Relaxed crystal structures

LiMgPt2 (P4/mmm), no spin, relaxed in r2SCAN:
{"group": "P4/mmm", "cell": {"a": 3.981, "c": 3.657}, "sites": [["Li", "1a", 0, 0, 0], ["Mg", "1c", 0.5, 0.5, 0], ["Pt", "2e", 0, 0.5, 0.5]]}

KPt3In4 (P4/mmm), relaxed in r2SCAN:
{"group": "P4/mmm", "cell": {"a": 4.603, "c": 8.661}, "sites": [["K", "1a", 0, 0, 0], ["Pt", "1b", 0, 0, 0.5], ["Pt", "2h", 0.5, 0.5, 0.1503], ["In", "4i", 0, 0.5, 0.3188]]}

CsPt3In4 (P4/mmm), no spin, relaxed in r2SCAN:
{"group": "P4/mmm", "cell": {"a": 4.636, "c": 9.865}, "sites": [["Cs", "1a", 0, 0, 0], ["Pt", "1b", 0, 0, 0.5], ["Pt", "2h", 0.5, 0.5, 0.2075], ["In", "4i", 0, 0.5, 0.3416]]}

PdPtCuZn (P4/mmm), relaxed in r2SCAN:
{"group": "P4/mmm", "cell": {"a": 4.25, "c": 6.022}, "sites": [["Pt", "2f", 0, 0.5, 0], ["Pd", "2e", 0, 0.5, 0.5], ["Cu", "2g", 0, 0, 0.2493], ["Zn", "2h", 0.5, 0.5, 0.2518]]}

Pd2Pt4Cu3Zn3 (P4/mmm), no spin, relaxed in r2SCAN:
{"group": "P4/mmm", "cell": {"a": 4.043, "c": 10.052}, "sites": [["Pd", "2f", 0, 0.5, 0], ["Pt", "4i", 0, 0.5, 0.3312], ["Cu", "2g", 0, 0, 0.1656], ["Zn", "2h", 0.5, 0.5, 0.1646], ["Cu", "1b", 0, 0, 0.5], ["Zn", "1d", 0.5, 0.5, 0.5]]}

Pd3Pt3Cu2Zn4 (P4/mmm), relaxed in r2SCAN:
{"group": "P4/mmm", "cell": {"a": 4.118, "c": 9.735}, "sites": [["Cu", "2f", 0, 0.5, 0], ["Zn", "4i", 0, 0.5, 0.3292], ["Pd", "2g", 0, 0, 0.1658], ["Pt", "2h", 0.5, 0.5, 0.1637], ["Pd", "1b", 0, 0, 0.5], ["Pt", "1d", 0.5, 0.5, 0.5]]}

Mg4RhPt3 (P4/mmm), no spin, relaxed in r2SCAN:
{"group": "P4/mmm", "cell": {"a": 3.15, "c": 12.267}, "sites": [["Rh", "1a", 0, 0, 0], ["Pt", "2g", 0, 0, 0.2481], ["Pt", "1b", 0, 0, 0.5], ["Mg", "2h", 0.5, 0.5, 0.1203], ["Mg", "2h", 0.5, 0.5, 0.3738]]}

Mg5RhPt4 (P4/mmm), no spin, relaxed in r2SCAN:
{"group": "P4/mmm", "cell": {"a": 3.016, "c": 16.808}, "sites": [["Rh", "1a", 0, 0, 0], ["Pt", "2g", 0, 0, 0.1948], ["Pt", "2g", 0, 0, 0.3973], ["Mg", "2h", 0.5, 0.5, 0.0944], ["Mg", "2h", 0.5, 0.5, 0.2959], ["Mg", "1d", 0.5, 0.5, 0.5]]}

PdPt2CuZn2 (P4/mmm), relaxed in r2SCAN:
{"group": "P4/mmm", "cell": {"a": 4.089, "c": 9.903}, "sites": [["Pd", "2f", 0, 0.5, 0], ["Pt", "4i", 0, 0.5, 0.3303], ["Cu", "2g", 0, 0, 0.1637], ["Zn", "2h", 0.5, 0.5, 0.1636], ["Zn", "1b", 0, 0, 0.5], ["Zn", "1d", 0.5, 0.5, 0.5]]}
